Relaxed structures: CuCdAlTe3

Films of CuCdAlTe3 with (010) faces were cut to different thicknesses. Each has the bulk's composition, and bare surfaces. Indices refer to the conventional cell of the ordered crystal (Cm). The in-plane lattice was held at the bulk's, and all atoms relaxed.

CuCdAlTe3 (Cm), relaxed in HSE06:
{"group": "Cm", "cell": {"a": 14.555, "b": 4.377, "c": 6.258, "beta": 115.33}, "sites": [["Al", "2a", 0.1597, 0.5, 0.6322], ["Cd", "2a", 0.3323, 0, 0.3163], ["Cu", "2a", 0.5, 0.5, 0.9991], ["Te", "2a", 0.0047, 0.5, 0.2231], ["Te", "2a", 0.1527, 0, 0.8766], ["Te", "2a", 0.3329, 0.5, 0.6014]]}

The (010) surface of CuCdAlTe3 (Cm), 4.3 Å film, relaxed in HSE06:
12
Lattice="13.1582 -0.0071 0 -0.0095 6.259 0 0 0 15.1687" pbc="T T F"
Te 13.059 1.639 6.123
Te 8.775 1.879 6.314
Te 4.592 1.608 6.394
Cd 2.18 2.765 7.231
Al 11.023 2.778 7.167
Cu 6.637 2.865 7.367
Cu 0.053 5.998 7.802
Cd 8.754 5.891 7.937
Al 4.44 5.911 8.002
Te 11.166 4.734 8.775
Te 2.191 5.012 8.854
Te 6.475 4.772 9.046

The (010) surface of CuCdAlTe3 (Cm), 4.3 Å film, relaxed in PBEsol:
12
Lattice="13.0196 -0.0051 0 -0.0085 6.177 0 0 0 15.1687" pbc="T T F"
Te 12.933 1.591 6.078
Te 8.636 1.861 6.342
Te 4.58 1.626 6.401
Cd 2.151 2.707 7.229
Al 10.915 2.729 7.177
Cu 6.566 2.85 7.399
Cu 0.052 5.941 7.77
Cd 8.656 5.793 7.939
Al 4.401 5.82 7.991
Te 11.086 4.712 8.768
Te 2.122 4.952 8.826
Te 6.419 4.682 9.091

The (010) surface of CuCdAlTe3 (Cm), 4.3 Å film, relaxed in r2SCAN:
12
Lattice="13.1234 -0.0075 0 -0.0097 6.2461 0 0 0 15.1687" pbc="T T F"
Te 13.026 1.612 6.106
Te 8.728 1.889 6.324
Te 4.601 1.625 6.415
Cd 2.164 2.744 7.247
Al 10.998 2.767 7.163
Cu 6.626 2.867 7.381
Cu 0.059 5.994 7.788
Cd 8.721 5.863 7.922
Al 4.432 5.894 8.006
Te 11.158 4.744 8.754
Te 2.161 5.016 8.845
Te 6.46 4.739 9.063

The (010) surface of CuCdAlTe3 (Cm), 6.5 Å film, relaxed in HSE06:
18
Lattice="13.1582 -0.0071 0 -0.0095 6.259 0 0 0 17.3375" pbc="T T F"
Te 8.816 1.647 6.212
Te 13.074 1.453 6.275
Te 4.56 1.373 6.394
Cd 2.286 2.83 6.927
Al 10.98 2.696 6.985
Cu 6.632 2.736 7.059
Al 4.487 0.08 8.669
Cd 8.664 0.229 8.669
Cu 0.011 0.412 8.669
Te 6.524 4.698 8.669
Te 11.122 4.695 8.669
Te 2.136 5.026 8.669
Cu 6.632 2.736 10.278
Al 10.98 2.696 10.353
Cd 2.286 2.83 10.41
Te 4.56 1.373 10.943
Te 13.074 1.453 11.062
Te 8.816 1.647 11.125

The (010) surface of CuCdAlTe3 (Cm), 6.5 Å film, relaxed in PBEsol:
18
Lattice="13.0196 -0.0051 0 -0.0085 6.177 0 0 0 17.3375" pbc="T T F"
Te 8.715 1.623 6.216
Te 12.964 1.406 6.288
Te 4.543 1.377 6.401
Cd 2.271 2.793 6.999
Al 10.881 2.648 7.07
Cu 6.602 2.608 7.181
Al 4.426 0.08 8.669
Cd 8.531 0.279 8.669
Cu 12.936 0.474 8.669
Te 6.462 4.607 8.669
Te 11 4.727 8.669
Te 2.035 5.016 8.669
Cu 6.602 2.608 10.156
Al 10.881 2.648 10.268
Cd 2.271 2.793 10.338
Te 4.543 1.377 10.937
Te 12.964 1.406 11.049
Te 8.715 1.623 11.121

The (010) surface of CuCdAlTe3 (Cm), 6.5 Å film, relaxed in r2SCAN:
18
Lattice="13.1234 -0.0075 0 -0.0097 6.2461 0 0 0 17.3375" pbc="T T F"
Te 8.784 1.658 6.204
Te 13.044 1.436 6.282
Te 4.575 1.38 6.4
Al 10.955 2.694 7.012
Cd 2.287 2.815 6.962
Cu 6.639 2.67 7.14
Al 4.469 0.068 8.669
Cd 8.603 0.268 8.669
Cu 13.1 0.448 8.669
Te 6.508 4.663 8.669
Te 11.089 4.721 8.669
Te 2.092 5.042 8.669
Cu 6.639 2.67 10.198
Al 10.955 2.694 10.326
Cd 2.287 2.815 10.375
Te 4.575 1.38 10.937
Te 13.044 1.436 11.056
Te 8.784 1.658 11.133

The (010) surface of CuCdAlTe3 (Cm), 8.7 Å film, relaxed in HSE06:
24
Lattice="13.1582 -0.0071 0 -0.0095 6.259 0 0 0 19.5062" pbc="T T F"
Te 13.045 1.455 6.176
Te 8.836 1.674 6.206
Te 4.584 1.376 6.347
Cd 2.243 2.698 7.006
Al 11.005 2.646 7.112
Cu 6.651 2.709 7.081
Cd 8.715 0.099 8.531
Cu 13.156 0.211 8.467
Al 4.479 6.237 8.516
Te 2.173 4.946 8.649
Te 6.512 4.619 8.76
Te 11.124 4.658 8.766
Te 4.55 1.532 10.741
Te 13.096 1.486 10.746
Te 8.756 1.813 10.857
Al 11.063 3.104 10.991
Cd 2.132 3.232 10.975
Cu 6.572 3.344 11.039
Cu 0.067 5.842 12.425
Al 4.421 5.779 12.394
Cd 8.817 5.824 12.5
Te 11.159 4.502 13.159
Te 6.461 4.588 13.33
Te 2.252 4.807 13.3

The (010) surface of CuCdAlTe3 (Cm), 8.7 Å film, relaxed in PBEsol:
24
Lattice="13.0196 -0.0051 0 -0.0085 6.177 0 0 0 19.5062" pbc="T T F"
Te 12.989 1.447 6.07
Te 4.615 1.427 6.324
Te 8.782 1.557 6.373
Cd 2.265 2.71 7.001
Cu 6.66 2.596 7.226
Al 11.005 2.401 7.363
Cu 12.841 0.344 8.36
Al 4.418 0.037 8.495
Te 2.043 4.986 8.562
Cd 8.56 0.09 8.717
Te 6.383 4.508 8.835
Te 11 4.623 8.781
Te 12.897 1.417 10.671
Te 4.495 1.537 10.725
Cd 2.046 3.181 10.79
Te 8.557 1.895 10.945
Al 10.923 3.123 11.011
Cu 6.327 3.435 11.146
Al 4.491 5.492 12.143
Cu 0.146 5.687 12.28
Cd 8.771 5.796 12.506
Te 2.268 4.648 13.133
Te 11.121 4.513 13.182
Te 6.475 4.538 13.437

The (010) surface of CuCdAlTe3 (Cm), 8.7 Å film, relaxed in r2SCAN:
24
Lattice="13.1234 -0.0075 0 -0.0097 6.2461 0 0 0 19.5062" pbc="T T F"
Te 13.017 1.421 6.18
Te 8.791 1.676 6.213
Te 4.6 1.389 6.351
Cd 2.24 2.673 7.038
Al 10.979 2.629 7.118
Cu 6.646 2.679 7.125
Cu 13.1 0.23 8.47
Al 4.472 6.231 8.521
Cd 8.682 0.116 8.553
Te 2.145 4.959 8.631
Te 6.499 4.59 8.766
Te 11.105 4.664 8.756
Te 13.065 1.463 10.741
Te 4.548 1.545 10.75
Te 8.711 1.832 10.875
Al 11.039 3.104 10.985
Cd 2.116 3.243 10.954
Cu 6.534 3.357 11.036
Cu 0.079 5.806 12.381
Al 4.413 5.756 12.388
Cd 8.797 5.792 12.468
Te 11.157 4.509 13.155
Te 6.45 4.548 13.327
Te 2.225 4.803 13.294

The (010) surface of CuCdAlTe3 (Cm), 8.7 Å film, relaxed in r2SCAN+D3(BJ)-ATM:
24
Lattice="13.0746 -0.0066 0 -0.0092 6.2123 0 0 0 19.5062" pbc="T T F"
Te 12.973 1.412 6.172
Te 8.76 1.664 6.214
Te 4.582 1.38 6.35
Al 10.944 2.607 7.131
Cd 2.231 2.661 7.053
Cu 6.622 2.661 7.138
Cu 13.048 0.233 8.464
Al 4.455 6.203 8.523
Cd 8.651 0.115 8.553
Te 2.133 4.938 8.642
Te 6.473 4.564 8.777
Te 11.065 4.644 8.759
Te 4.532 1.541 10.747
Te 13.015 1.455 10.73
Te 8.674 1.828 10.864
Al 10.997 3.094 10.983
Cd 2.109 3.224 10.953
Cu 6.507 3.343 11.042
Al 4.402 5.716 12.375
Cu 0.08 5.771 12.368
Cd 8.763 5.764 12.454
Te 11.115 4.483 13.156
Te 6.431 4.522 13.334
Te 2.218 4.773 13.292
